Relaxed structures from a DFT study of the reaction AlCl3(g) → AlCl2* + Cl* (dissociative adsorption) at the two atoms of one dimer (bare Si and bare Si) on otherwise Cl-covered Si(001)-2×1

They can include metastable forms, forms that only their symmetry keeps from distorting, and reference structures, such as a clean host or a free molecule. Many lattices were held, and may come from another functional. Learned potentials proposed many of the starting structures, and made any amorphous part.

A slab (1 Al, 17 Cl, 32 H and 112 Si atoms), relaxed in r2SCAN+rVV10 with the first 64 atoms held:
162
Lattice="15.3748 0 0 0 15.3748 0 0 0 27.5" pbc="T T F"
H 1.922 0.789 6
H 5.766 0.789 6
H 9.609 0.789 6
H 13.453 0.789 6
H 1.922 3.055 6
H 5.766 3.055 6
H 9.609 3.055 6
H 13.453 3.055 6
H 1.922 4.633 6
H 5.766 4.633 6
H 9.609 4.633 6
H 13.453 4.633 6
H 1.922 6.899 6
H 5.766 6.899 6
H 9.609 6.899 6
H 13.453 6.899 6
H 1.922 8.476 6
H 5.766 8.476 6
H 9.609 8.476 6
H 13.453 8.476 6
H 1.922 10.742 6
H 5.766 10.742 6
H 9.609 10.742 6
H 13.453 10.742 6
H 1.922 12.32 6
H 5.766 12.32 6
H 9.609 12.32 6
H 13.453 12.32 6
H 1.922 14.586 6
H 5.766 14.586 6
H 9.609 14.586 6
H 13.453 14.586 6
Si 1.922 1.922 6.968
Si 5.766 1.922 6.968
Si 9.609 1.922 6.968
Si 13.453 1.922 6.968
Si 1.922 5.766 6.968
Si 5.766 5.766 6.968
Si 9.609 5.766 6.968
Si 13.453 5.766 6.968
Si 1.922 9.609 6.968
Si 5.766 9.609 6.968
Si 9.609 9.609 6.968
Si 13.453 9.609 6.968
Si 1.922 13.453 6.968
Si 5.766 13.453 6.968
Si 9.609 13.453 6.968
Si 13.453 13.453 6.968
Si 0 1.922 8.327
Si 3.844 1.922 8.327
Si 7.687 1.922 8.327
Si 11.531 1.922 8.327
Si 0 5.766 8.327
Si 3.844 5.766 8.327
Si 7.687 5.766 8.327
Si 11.531 5.766 8.327
Si 0 9.609 8.327
Si 3.844 9.609 8.327
Si 7.687 9.609 8.327
Si 11.531 9.609 8.327
Si 0 13.453 8.327
Si 3.844 13.453 8.327
Si 7.687 13.453 8.327
Si 11.531 13.453 8.327
Si 3.873 0 9.686
Si 7.644 0 9.672
Si 11.562 0 9.678
Si 15.35 0 9.677
Si 3.87 3.843 9.681
Si 7.656 3.845 9.681
Si 11.563 3.844 9.681
Si 15.34 3.847 9.686
Si 3.877 7.687 9.686
Si 7.667 7.688 9.689
Si 11.562 7.687 9.689
Si 15.342 7.687 9.685
Si 3.87 11.532 9.681
Si 7.655 11.529 9.681
Si 11.563 11.531 9.681
Si 15.339 11.528 9.686
Si 9.596 0 10.933
Si 1.92 0 10.965
Si 1.919 3.843 10.962
Si 9.611 3.848 10.954
Si 1.921 7.687 10.96
Si 9.616 7.686 10.981
Si 1.919 11.532 10.962
Si 9.61 11.526 10.955
Si 5.765 0 11.12
Si 13.461 0 11.102
Si 5.762 3.84 11.111
Si 13.448 3.853 11.123
Si 5.773 7.687 11.12
Si 13.453 7.687 11.126
Si 5.762 11.535 11.111
Si 13.447 11.521 11.124
Si 9.596 1.915 12.25
Si 9.594 13.46 12.25
Si 1.919 1.923 12.286
Si 1.919 5.766 12.282
Si 9.63 5.756 12.298
Si 1.92 9.609 12.281
Si 9.632 9.617 12.298
Si 1.918 13.452 12.286
Si 5.767 1.925 12.515
Si 13.459 1.918 12.497
Si 5.764 5.758 12.509
Si 13.439 5.773 12.535
Si 5.763 9.616 12.51
Si 13.439 9.601 12.537
Si 5.766 13.451 12.515
Si 13.46 13.457 12.497
Si 11.429 1.905 13.704
Si 11.429 13.471 13.702
Si 0.088 1.923 13.767
Si 3.751 1.92 13.763
Si 7.789 1.928 13.755
Si 7.782 5.725 13.757
Si 0.093 5.765 13.766
Si 3.749 5.764 13.76
Si 11.432 5.788 13.817
Si 0.094 9.609 13.766
Si 3.749 9.61 13.76
Si 11.431 9.584 13.821
Si 7.782 9.651 13.753
Si 0.088 13.451 13.769
Si 3.75 13.455 13.762
Si 7.787 13.452 13.756
Si 8.467 7.69 14.832
Si 10.817 0 14.945
Si 10.87 3.806 14.95
Si 10.87 11.57 14.947
Si 0.707 0 14.976
Si 3.127 0 14.977
Si 8.402 0.003 14.958
Si 0.717 3.844 14.98
Si 3.135 3.843 14.972
Si 8.439 3.826 14.998
Si 0.712 7.687 14.977
Si 3.134 7.687 14.973
Si 0.719 11.53 14.98
Si 3.135 11.532 14.97
Si 8.44 11.551 14.992
Si 10.844 7.683 15.128
Cl 11.776 3.615 16.781
Cl 11.763 11.754 16.784
Cl 0.006 0.002 16.909
Cl 3.826 -0.001 16.911
Cl 7.695 0.005 16.89
Cl 0.058 3.849 16.927
Cl 3.847 3.849 16.901
Cl 7.706 3.82 16.917
Cl 3.872 7.687 16.897
Cl 7.866 7.697 16.922
Cl 15.351 7.688 16.902
Cl 0.068 11.519 16.93
Cl 3.848 11.527 16.9
Cl 7.72 11.547 16.918
Cl 11.521 15.372 16.875
Al 10.23 7.664 17.556
Cl 10.301 5.901 18.671
Cl 10.391 9.408 18.689

A slab (1 Al, 17 Cl, 32 H and 112 Si atoms), relaxed in r2SCAN+rVV10 with the first 64 atoms held:
162
Lattice="15.3748 0 0 0 15.3748 0 0 0 27.5" pbc="T T F"
H 1.922 0.789 6
H 5.766 0.789 6
H 9.609 0.789 6
H 13.453 0.789 6
H 1.922 3.055 6
H 5.766 3.055 6
H 9.609 3.055 6
H 13.453 3.055 6
H 1.922 4.633 6
H 5.766 4.633 6
H 9.609 4.633 6
H 13.453 4.633 6
H 1.922 6.899 6
H 5.766 6.899 6
H 9.609 6.899 6
H 13.453 6.899 6
H 1.922 8.476 6
H 5.766 8.476 6
H 9.609 8.476 6
H 13.453 8.476 6
H 1.922 10.742 6
H 5.766 10.742 6
H 9.609 10.742 6
H 13.453 10.742 6
H 1.922 12.32 6
H 5.766 12.32 6
H 9.609 12.32 6
H 13.453 12.32 6
H 1.922 14.586 6
H 5.766 14.586 6
H 9.609 14.586 6
H 13.453 14.586 6
Si 1.922 1.922 6.968
Si 5.766 1.922 6.968
Si 9.609 1.922 6.968
Si 13.453 1.922 6.968
Si 1.922 5.766 6.968
Si 5.766 5.766 6.968
Si 9.609 5.766 6.968
Si 13.453 5.766 6.968
Si 1.922 9.609 6.968
Si 5.766 9.609 6.968
Si 9.609 9.609 6.968
Si 13.453 9.609 6.968
Si 1.922 13.453 6.968
Si 5.766 13.453 6.968
Si 9.609 13.453 6.968
Si 13.453 13.453 6.968
Si 0 1.922 8.327
Si 3.844 1.922 8.327
Si 7.687 1.922 8.327
Si 11.531 1.922 8.327
Si 0 5.766 8.327
Si 3.844 5.766 8.327
Si 7.687 5.766 8.327
Si 11.531 5.766 8.327
Si 0 9.609 8.327
Si 3.844 9.609 8.327
Si 7.687 9.609 8.327
Si 11.531 9.609 8.327
Si 0 13.453 8.327
Si 3.844 13.453 8.327
Si 7.687 13.453 8.327
Si 11.531 13.453 8.327
Si 3.872 0 9.682
Si 7.653 0 9.681
Si 11.561 0 9.681
Si 15.344 0 9.682
Si 3.874 3.843 9.68
Si 7.657 3.844 9.683
Si 11.561 3.843 9.681
Si 15.339 3.846 9.687
Si 3.873 7.686 9.681
Si 7.659 7.688 9.684
Si 11.561 7.687 9.683
Si 15.341 7.688 9.686
Si 3.871 11.531 9.681
Si 7.658 11.531 9.684
Si 11.563 11.532 9.681
Si 15.339 11.529 9.688
Si 9.606 0.003 10.955
Si 1.922 3.84 10.958
Si 9.611 3.848 10.96
Si 1.922 7.686 10.96
Si 9.611 7.69 10.964
Si 1.92 11.529 10.961
Si 9.615 11.533 10.96
Si 1.92 15.372 10.962
Si 5.761 0.002 11.115
Si 13.452 -0.001 11.113
Si 5.763 3.842 11.113
Si 13.443 3.85 11.124
Si 5.764 7.686 11.113
Si 13.448 7.689 11.121
Si 5.761 11.533 11.112
Si 13.444 11.524 11.126
Si 1.921 1.92 12.282
Si 9.605 1.924 12.275
Si 1.926 5.761 12.275
Si 9.614 5.769 12.284
Si 1.922 9.608 12.282
Si 9.629 9.614 12.282
Si 1.918 13.45 12.283
Si 9.605 13.458 12.275
Si 5.762 1.923 12.513
Si 13.45 1.921 12.51
Si 5.768 5.762 12.509
Si 13.434 5.775 12.527
Si 5.762 9.611 12.503
Si 13.435 9.601 12.533
Si 5.755 13.454 12.509
Si 13.448 13.454 12.512
Si 0.092 5.759 13.747
Si 7.786 9.617 13.729
Si 7.772 13.46 13.75
Si 0.089 1.92 13.759
Si 3.748 1.919 13.766
Si 7.779 1.929 13.76
Si 11.434 1.919 13.752
Si 3.754 5.762 13.76
Si 7.785 5.759 13.754
Si 11.414 5.8 13.795
Si 0.09 9.605 13.758
Si 3.752 9.611 13.764
Si 11.422 9.587 13.811
Si 0.087 13.448 13.761
Si 3.744 13.451 13.768
Si 11.431 13.463 13.758
Si 0.725 7.677 14.948
Si 8.387 0.003 14.967
Si 10.805 0.006 14.975
Si 0.709 3.843 14.967
Si 3.127 3.843 14.974
Si 8.406 3.846 14.98
Si 10.829 3.844 14.959
Si 3.135 7.684 14.966
Si 8.373 7.697 14.951
Si 0.702 11.525 14.974
Si 3.123 11.528 14.98
Si 8.382 11.535 14.952
Si 10.796 11.545 14.961
Si 0.702 15.372 14.971
Si 3.121 15.373 14.978
Si 10.798 7.692 15.103
Cl 7.442 7.762 16.791
Cl 7.667 0.003 16.894
Cl 11.497 0.015 16.913
Cl 0.009 3.843 16.902
Cl 3.822 3.848 16.91
Cl 11.612 3.834 16.868
Cl 7.701 3.851 16.91
Cl 0.049 7.639 16.889
Cl 3.784 7.682 16.917
Cl 3.819 11.525 16.915
Cl 7.682 11.528 16.888
Cl 15.348 11.514 16.897
Cl 11.426 11.582 16.92
Cl 3.813 15.371 16.916
Cl 15.358 15.373 16.898
Al 11.266 7.611 17.513
Cl 12.688 8.754 18.505
Cl 10.072 6.417 18.724

A slab (1 Al, 17 Cl, 32 H and 112 Si atoms), relaxed in r2SCAN+rVV10 with the first 64 atoms held:
162
Lattice="15.3748 0 0 0 15.3748 0 0 0 27.5" pbc="T T F"
H 1.922 0.789 6
H 5.766 0.789 6
H 9.609 0.789 6
H 13.453 0.789 6
H 1.922 3.055 6
H 5.766 3.055 6
H 9.609 3.055 6
H 13.453 3.055 6
H 1.922 4.633 6
H 5.766 4.633 6
H 9.609 4.633 6
H 13.453 4.633 6
H 1.922 6.899 6
H 5.766 6.899 6
H 9.609 6.899 6
H 13.453 6.899 6
H 1.922 8.476 6
H 5.766 8.476 6
H 9.609 8.476 6
H 13.453 8.476 6
H 1.922 10.742 6
H 5.766 10.742 6
H 9.609 10.742 6
H 13.453 10.742 6
H 1.922 12.32 6
H 5.766 12.32 6
H 9.609 12.32 6
H 13.453 12.32 6
H 1.922 14.586 6
H 5.766 14.586 6
H 9.609 14.586 6
H 13.453 14.586 6
Si 1.922 1.922 6.968
Si 5.766 1.922 6.968
Si 9.609 1.922 6.968
Si 13.453 1.922 6.968
Si 1.922 5.766 6.968
Si 5.766 5.766 6.968
Si 9.609 5.766 6.968
Si 13.453 5.766 6.968
Si 1.922 9.609 6.968
Si 5.766 9.609 6.968
Si 9.609 9.609 6.968
Si 13.453 9.609 6.968
Si 1.922 13.453 6.968
Si 5.766 13.453 6.968
Si 9.609 13.453 6.968
Si 13.453 13.453 6.968
Si 0 1.922 8.327
Si 3.844 1.922 8.327
Si 7.687 1.922 8.327
Si 11.531 1.922 8.327
Si 0 5.766 8.327
Si 3.844 5.766 8.327
Si 7.687 5.766 8.327
Si 11.531 5.766 8.327
Si 0 9.609 8.327
Si 3.844 9.609 8.327
Si 7.687 9.609 8.327
Si 11.531 9.609 8.327
Si 0 13.453 8.327
Si 3.844 13.453 8.327
Si 7.687 13.453 8.327
Si 11.531 13.453 8.327
Si 3.873 0 9.686
Si 7.646 0 9.672
Si 11.563 0 9.678
Si 15.349 0 9.677
Si 3.87 3.843 9.681
Si 7.656 3.846 9.681
Si 11.563 3.844 9.681
Si 15.34 3.847 9.687
Si 3.877 7.687 9.686
Si 7.666 7.687 9.689
Si 11.563 7.687 9.689
Si 15.342 7.687 9.686
Si 3.87 11.532 9.681
Si 7.656 11.529 9.681
Si 11.564 11.53 9.681
Si 15.34 11.528 9.687
Si 9.597 0 10.934
Si 1.92 0 10.966
Si 1.919 3.842 10.963
Si 9.611 3.85 10.955
Si 1.922 7.686 10.962
Si 9.616 7.688 10.98
Si 1.919 11.531 10.963
Si 9.611 11.527 10.955
Si 5.766 0 11.119
Si 13.461 0 11.104
Si 5.762 3.84 11.111
Si 13.448 3.854 11.125
Si 5.773 7.687 11.119
Si 13.453 7.687 11.127
Si 5.762 11.535 11.11
Si 13.447 11.521 11.125
Si 9.597 1.916 12.249
Si 1.919 1.922 12.288
Si 1.92 5.764 12.283
Si 9.631 5.759 12.297
Si 1.92 9.609 12.283
Si 9.632 9.617 12.297
Si 1.919 13.452 12.287
Si 9.597 13.46 12.251
Si 5.767 1.925 12.515
Si 13.46 1.919 12.499
Si 5.764 5.758 12.509
Si 13.439 5.775 12.538
Si 5.763 9.617 12.508
Si 13.439 9.6 12.538
Si 5.766 13.451 12.515
Si 13.46 13.456 12.499
Si 11.429 1.905 13.704
Si 11.43 13.47 13.706
Si 0.089 1.925 13.77
Si 3.752 1.919 13.764
Si 7.79 1.926 13.754
Si 7.782 5.725 13.754
Si 0.094 5.765 13.768
Si 3.751 5.765 13.761
Si 11.43 5.793 13.82
Si 0.094 9.61 13.768
Si 3.75 9.61 13.76
Si 11.43 9.583 13.821
Si 7.782 9.652 13.752
Si 7.789 13.449 13.754
Si 0.089 13.451 13.769
Si 3.751 13.455 13.764
Si 8.462 7.689 14.829
Si 10.816 0 14.945
Si 10.873 3.808 14.949
Si 10.871 11.567 14.95
Si 0.707 0 14.977
Si 3.127 0 14.979
Si 8.401 0 14.956
Si 0.72 3.846 14.982
Si 3.137 3.843 14.972
Si 8.441 3.826 14.995
Si 0.713 7.687 14.978
Si 3.135 7.687 14.974
Si 0.72 11.531 14.981
Si 3.137 11.532 14.971
Si 8.44 11.549 14.994
Si 10.839 7.688 15.135
Cl 11.784 3.628 16.779
Cl 11.764 11.744 16.788
Cl 0 0.001 16.908
Cl 7.695 -0.001 16.887
Cl 11.517 0.003 16.876
Cl 3.844 3.847 16.903
Cl 7.697 3.822 16.91
Cl 0.077 3.855 16.934
Cl 3.871 7.687 16.899
Cl 7.852 7.698 16.917
Cl 15.353 7.687 16.903
Cl 0.072 11.528 16.932
Cl 3.847 11.526 16.902
Cl 7.71 11.549 16.915
Cl 3.822 15.372 16.915
Al 10.209 7.684 17.563
Cl 10.304 5.921 18.675
Cl 10.327 9.429 18.701
